Relaxed surfaces of Bi2Se2S (Pnma)

Miller indices refer to the conventional cell with roughly a = 11.9 Å, b = 4.1 Å, c = 11.5 Å. A slab's termination, or an adsorbate's site, needn't be the most stable one. Unless it was free, the lattice is the bulk crystal's, which may come from another functional.

A (100) slab with H added as an adsorbate (16 Bi, 1 H, 8 S and 16 Se atoms), relaxed in r2SCAN+rVV10 with the first 20 atoms held:
41
Lattice="8.1663 0 0 0 11.3768 0 0 0 25.4393" pbc="T T F"
Se 3.062 7.912 5.869
Se 7.146 7.912 5.869
Bi 1.021 6.203 6.747
Bi 5.104 6.203 6.747
S 1.021 10.843 7.051
S 5.104 10.843 7.051
Se 3.062 4.071 7.912
Se 7.146 4.071 7.912
Bi 3.062 9.605 8.209
Bi 7.146 9.605 8.209
Bi 1.021 1.879 8.816
Bi 5.104 1.879 8.816
Se 1.021 7.209 9.215
Se 5.104 7.209 9.215
S 3.062 0.558 9.985
S 7.146 0.558 9.985
Bi 3.062 5.223 10.391
Bi 7.146 5.223 10.391
Se 1.021 3.376 11.179
Se 5.104 3.376 11.179
Se 3.081 9.138 11.754
Se 7.164 9.084 11.788
Bi 1.019 11.007 12.459
Bi 5.149 11.006 12.459
S 1.082 6.249 13.048
S 5.077 6.248 13.049
Se 3.079 1.548 13.714
Se 7.163 1.611 13.75
Bi 7.163 7.547 14.124
Bi 3.08 7.78 14.072
Bi 0.952 3.872 14.716
Bi 5.206 3.87 14.715
Se 1.011 9.84 14.962
Se 5.148 9.84 14.963
S 7.161 5.097 15.934
S 3.079 5.14 15.978
Bi 3.079 0.457 16.145
Bi 7.162 0.493 16.188
H 3.081 4.306 17.04
Se 1.052 2.186 17.071
Se 5.106 2.186 17.07

A (100) slab with H added as an adsorbate (16 Bi, 1 H, 8 S and 16 Se atoms), relaxed in r2SCAN+rVV10 with the first 20 atoms held:
41
Lattice="8.1663 0 0 0 11.3768 0 0 0 25.4393" pbc="T T F"
Se 3.062 7.912 5.869
Se 7.146 7.912 5.869
Bi 1.021 6.203 6.747
Bi 5.104 6.203 6.747
S 1.021 10.843 7.051
S 5.104 10.843 7.051
Se 3.062 4.071 7.912
Se 7.146 4.071 7.912
Bi 3.062 9.605 8.209
Bi 7.146 9.605 8.209
Bi 1.021 1.879 8.816
Bi 5.104 1.879 8.816
Se 1.021 7.209 9.215
Se 5.104 7.209 9.215
S 3.062 0.558 9.985
S 7.146 0.558 9.985
Bi 3.062 5.223 10.391
Bi 7.146 5.223 10.391
Se 1.021 3.376 11.179
Se 5.104 3.376 11.179
Se 7.093 9.185 11.712
Se 3.009 9.1 11.799
Bi 0.992 11.04 12.477
Bi 5.005 11.037 12.476
S 0.929 6.221 13.063
S 5.085 6.222 13.062
Se 7.093 1.555 13.747
Se 3.012 1.627 13.778
Bi 7.088 7.79 13.984
Bi 3.005 7.55 14.127
Bi 1.041 3.878 14.819
Bi 4.978 3.88 14.821
Se 0.98 9.82 14.95
Se 5.037 9.818 14.95
H 7.108 6.115 15.837
S 3.009 5.114 16
Bi 7.094 0.426 16.163
Bi 3.012 0.463 16.199
S 7.098 4.859 16.342
Se 0.97 2.131 17.114
Se 5.054 2.133 17.115

A (100) slab with H added as an adsorbate (16 Bi, 1 H, 8 S and 16 Se atoms), relaxed in r2SCAN+rVV10 with the first 20 atoms held:
41
Lattice="8.1663 0 0 0 11.3768 0 0 0 25.4393" pbc="T T F"
Se 3.062 7.912 5.869
Se 7.146 7.912 5.869
Bi 1.021 6.203 6.747
Bi 5.104 6.203 6.747
S 1.021 10.843 7.051
S 5.104 10.843 7.051
Se 3.062 4.071 7.912
Se 7.146 4.071 7.912
Bi 3.062 9.605 8.209
Bi 7.146 9.605 8.209
Bi 1.021 1.879 8.816
Bi 5.104 1.879 8.816
Se 1.021 7.209 9.215
Se 5.104 7.209 9.215
S 3.062 0.558 9.985
S 7.146 0.558 9.985
Bi 3.062 5.223 10.391
Bi 7.146 5.223 10.391
Se 1.021 3.376 11.179
Se 5.104 3.376 11.179
Se 3.177 9.129 11.807
Se 7.226 9.127 11.81
Bi 1.138 10.997 12.525
Bi 5.225 11.044 12.462
S 1.111 6.36 12.926
S 5.198 6.276 13.005
Se 3.124 1.573 13.789
Se 7.274 1.57 13.792
Bi 3.186 7.641 14.152
Bi 7.196 7.64 14.157
Bi 1.112 4.218 14.492
Bi 5.195 3.99 14.771
Se 1.116 9.791 15.011
Se 5.196 9.829 15
S 3.102 5.164 15.904
S 7.291 5.162 15.906
Bi 3.213 0.426 16.168
Bi 7.162 0.425 16.172
Se 5.19 2.167 17.093
Se 1.106 2.102 17.332
H 1.107 1.2 18.497

A (100) slab with H added as an adsorbate (16 Bi, 1 H, 8 S and 16 Se atoms), relaxed in r2SCAN+rVV10 with the first 20 atoms held:
41
Lattice="8.1663 0 0 0 11.3768 0 0 0 25.4393" pbc="T T F"
Se 3.062 7.912 5.869
Se 7.146 7.912 5.869
Bi 1.021 6.203 6.747
Bi 5.104 6.203 6.747
S 1.021 10.843 7.051
S 5.104 10.843 7.051
Se 3.062 4.071 7.912
Se 7.146 4.071 7.912
Bi 3.062 9.605 8.209
Bi 7.146 9.605 8.209
Bi 1.021 1.879 8.816
Bi 5.104 1.879 8.816
Se 1.021 7.209 9.215
Se 5.104 7.209 9.215
S 3.062 0.558 9.985
S 7.146 0.558 9.985
Bi 3.062 5.223 10.391
Bi 7.146 5.223 10.391
Se 1.021 3.376 11.179
Se 5.104 3.376 11.179
Se 3.12 9.132 11.819
Se 7.235 9.131 11.833
Bi 1.106 11.037 12.465
Bi 5.193 11.009 12.552
S 5.179 6.372 12.919
S 1.08 6.276 13.02
Se 3.152 1.588 13.771
Se 7.178 1.559 13.818
Bi 3.093 7.644 14.16
Bi 7.238 7.64 14.171
Bi 5.141 4.192 14.439
Bi 1.07 3.983 14.772
Se 1.121 9.841 15.007
Se 5.172 9.798 15.029
S 3.186 5.138 15.895
S 7.115 5.123 15.903
Bi 7.282 0.425 16.217
Bi 3.051 0.468 16.162
H 5.536 3.212 17.047
Se 1.083 2.192 17.101
Se 5.22 1.888 17.613

A (100) slab with H added as an adsorbate (16 Bi, 1 H, 8 S and 16 Se atoms), relaxed in r2SCAN+rVV10 with the first 20 atoms held:
41
Lattice="8.1663 0 0 0 11.3768 0 0 0 25.4393" pbc="T T F"
Se 3.062 7.912 5.869
Se 7.146 7.912 5.869
Bi 1.021 6.203 6.747
Bi 5.104 6.203 6.747
S 1.021 10.843 7.051
S 5.104 10.843 7.051
Se 3.062 4.071 7.912
Se 7.146 4.071 7.912
Bi 3.062 9.605 8.209
Bi 7.146 9.605 8.209
Bi 1.021 1.879 8.816
Bi 5.104 1.879 8.816
Se 1.021 7.209 9.215
Se 5.104 7.209 9.215
S 3.062 0.558 9.985
S 7.146 0.558 9.985
Bi 3.062 5.223 10.391
Bi 7.146 5.223 10.391
Se 1.021 3.376 11.179
Se 5.104 3.376 11.179
Se 3.587 9.17 11.837
Se 7.654 9.173 11.856
Bi 5.711 11.041 12.493
Bi 1.617 10.98 12.692
S 1.458 6.272 12.956
S 5.611 6.264 12.987
Se 3.543 1.625 13.893
Se 7.618 1.614 13.854
Bi 3.488 7.446 14.1
Bi 7.627 7.521 14.172
Bi 1.472 3.99 14.773
Bi 5.58 3.991 14.801
H 4.109 9.831 15.143
Se 5.62 9.842 15.128
Se 1.543 9.811 15.175
S 3.51 5.211 15.944
S 7.625 5.231 15.968
Bi 7.619 0.67 16.344
Bi 3.469 0.758 16.412
Se 1.439 2.411 17.206
Se 5.583 2.38 17.206

A (100) slab (16 Bi, 8 S and 16 Se atoms), relaxed in HSE06+D4 with the first 20 atoms held:
40
Lattice="8.1663 0 0 0 11.3768 0 0 0 25.4393" pbc="T T F"
Se 3.062 7.912 5.869
Se 7.146 7.912 5.869
Bi 1.021 6.203 6.747
Bi 5.104 6.203 6.747
S 1.021 10.843 7.051
S 5.104 10.843 7.051
Se 3.062 4.071 7.912
Se 7.146 4.071 7.912
Bi 3.062 9.605 8.209
Bi 7.146 9.605 8.209
Bi 1.021 1.879 8.816
Bi 5.104 1.879 8.816
Se 1.021 7.209 9.215
Se 5.104 7.209 9.215
S 3.062 0.558 9.985
S 7.146 0.558 9.985
Bi 3.062 5.223 10.391
Bi 7.146 5.223 10.391
Se 1.021 3.376 11.179
Se 5.104 3.376 11.179
Se 3.062 9.056 11.654
Se 7.146 9.056 11.654
Bi 1.021 10.896 12.419
Bi 5.104 10.896 12.419
S 1.021 6.268 12.844
S 5.104 6.268 12.844
Se 3.062 1.486 13.563
Se 7.146 1.486 13.563
Bi 3.062 7.564 13.988
Bi 7.146 7.564 13.988
Bi 1.021 3.877 14.546
Bi 5.104 3.877 14.546
Se 1.021 9.76 14.881
Se 5.104 9.76 14.881
S 3.062 5.102 15.675
S 7.146 5.102 15.675
Bi 3.062 0.494 16.015
Bi 7.146 0.494 16.015
Se 1.021 2.206 16.861
Se 5.104 2.206 16.861

A (100) slab with H added as an adsorbate (16 Bi, 1 H, 8 S and 16 Se atoms), relaxed in HSE06+D4 with the first 20 atoms held:
41
Lattice="8.1663 0 0 0 11.3768 0 0 0 25.4393" pbc="T T F"
Se 3.062 7.912 5.869
Se 7.146 7.912 5.869
Bi 1.021 6.203 6.747
Bi 5.104 6.203 6.747
S 1.021 10.843 7.051
S 5.104 10.843 7.051
Se 3.062 4.071 7.912
Se 7.146 4.071 7.912
Bi 3.062 9.605 8.209
Bi 7.146 9.605 8.209
Bi 1.021 1.879 8.816
Bi 5.104 1.879 8.816
Se 1.021 7.209 9.215
Se 5.104 7.209 9.215
S 3.062 0.558 9.985
S 7.146 0.558 9.985
Bi 3.062 5.223 10.391
Bi 7.146 5.223 10.391
Se 1.021 3.376 11.179
Se 5.104 3.376 11.179
Se 3.011 9.117 11.653
Se 7.094 9.065 11.693
Bi 0.937 10.967 12.345
Bi 5.055 10.97 12.345
S 1.018 6.262 12.935
S 5.009 6.262 12.935
Se 3.01 1.499 13.557
Se 7.093 1.565 13.59
Bi 7.1 7.531 13.996
Bi 3.016 7.761 13.953
Bi 0.882 3.813 14.523
Bi 5.14 3.814 14.52
Se 0.943 9.821 14.832
Se 5.079 9.823 14.831
S 7.094 5.031 15.716
S 3.011 5.077 15.756
Bi 3.011 0.434 15.975
Bi 7.094 0.468 16.01
H 3.012 4.284 16.845
Se 0.983 2.166 16.857
Se 5.04 2.167 16.854

A (100) slab (16 Bi, 8 S and 16 Se atoms), relaxed in r2SCAN+rVV10 with the first 22 atoms held:
40
Lattice="4.0889 0 0 0 11.3759 0 0 0 37.1042" pbc="T T F"
Se 1.022 2.283 12.394
Se 3.067 7.971 13.057
Bi 1.022 6.113 13.757
S 1.022 10.751 14.262
Se 3.067 4.17 15.026
Bi 3.067 9.492 15.492
Bi 1.022 1.884 15.786
Se 1.022 7.206 16.252
S 3.067 0.625 17.016
Bi 3.067 5.263 17.521
Se 1.022 3.405 18.221
Se 3.067 9.093 18.884
Bi 1.022 10.951 19.584
S 1.022 6.313 20.089
Se 3.067 1.518 20.853
Bi 3.067 7.572 21.319
Bi 1.022 3.804 21.612
Se 1.022 9.858 22.078
S 3.067 5.063 22.842
Bi 3.067 0.425 23.347
Se 1.022 2.283 24.047
Se 3.067 7.971 24.71
Se 3.067 9.1 7.134
Bi 1.022 10.812 8.005
S 1.022 6.196 8.311
Se 3.067 1.554 9.164
Bi 3.067 7.425 9.484
Bi 1.022 3.784 10.017
Se 1.022 9.81 10.479
S 3.067 5.071 11.204
Bi 3.067 0.418 11.647
Bi 1.022 6.106 25.457
S 1.022 10.759 25.901
Se 3.067 4.122 26.626
Bi 3.067 9.472 27.087
Bi 1.022 1.737 27.62
Se 1.022 7.242 27.94
S 3.067 0.508 28.793
Bi 3.067 5.124 29.099
Se 1.022 3.412 29.97
